Relaxed structures: P-6m2 TaN(10-10) on P4/mmm TiAlN2(001) [rock salt (100)]

1 cell of TaN(10-10) on 1 of TiAlN2(001), with [1-210] along [100]; the film is strained by +1.5% and −0.2% in the plane and +0.0% along its normal. The learned potential PET-MAD placed the film on the substrate, for up to three pairs of terminations. DFT then relaxed up to 6 Å on each side of the interface, with the rest of the substrate held and the rest of the film rigid, and the same atoms of each slab alone.

The interface (3 Al, 11 N, 5 Ta and 3 Ti atoms), relaxed in r2SCAN+rVV10:
22
Lattice="2.9234 0 0 0 2.9234 0 0 0 38.4" pbc="T T F"
Ti 1.457 1.46 7.717
N 2.918 2.923 7.667
Al 0 0 9.724
N 1.46 1.462 9.724
N 0 0 11.803
Ti 1.462 1.462 11.803
N 1.462 1.461 13.89
Al 0.001 2.923 13.907
Ti 1.463 1.461 16.026
N 0.001 2.922 15.96
N 1.464 1.46 18.069
Al 0.002 2.922 18.152
N 0.002 0.001 20.036
Ta 1.464 1.462 20.67
N 1.464 0 22.372
Ta 0.002 1.462 23.218
N 0.003 0 24.904
Ta 1.462 1.462 25.749
N 1.46 2.922 27.43
Ta 2.921 1.461 28.279
N 2.923 0 29.963
Ta 1.462 1.463 30.782

The strained slab of P-6m2 TaN(10-10) alone (5 N and 5 Ta atoms), relaxed in r2SCAN+rVV10:
10
Lattice="2.9234 0 0 0 2.9234 0 0 0 24" pbc="T T F"
N 0.002 2.92 6.626
Ta 1.465 1.46 7.221
N 1.464 2.921 8.982
Ta 0.003 1.459 9.815
N 0.004 2.92 11.511
Ta 1.462 1.459 12.356
N 1.46 2.918 14.037
Ta 2.922 1.458 14.886
N 2.923 2.92 16.569
Ta 1.462 1.459 17.388

The interface (3 Al, 11 N, 5 Ta and 3 Ti atoms), relaxed in r2SCAN+rVV10:
22
Lattice="2.9234 0 0 0 2.9234 0 0 0 38.4" pbc="T T F"
N 1.457 1.462 7.485
Al 2.923 0.003 7.571
N 2.923 0 9.649
Ti 1.461 1.462 9.643
Al 0 0 11.727
N 1.462 1.462 11.727
N 0 0 13.819
Ti 1.462 1.462 13.839
Al 0 0 15.945
N 1.462 1.462 15.922
N 0 0 17.982
Ti 1.462 1.462 18.081
N 1.463 1.462 20.133
Ta 0.001 0 20.796
N 0.002 1.462 22.478
Ta 1.464 0.001 23.326
N 1.465 1.462 25.006
Ta 2.923 0.001 25.851
N 2.921 1.46 27.532
Ta 1.46 2.923 28.381
N 1.461 1.462 30.065
Ta 2.923 0.001 30.884
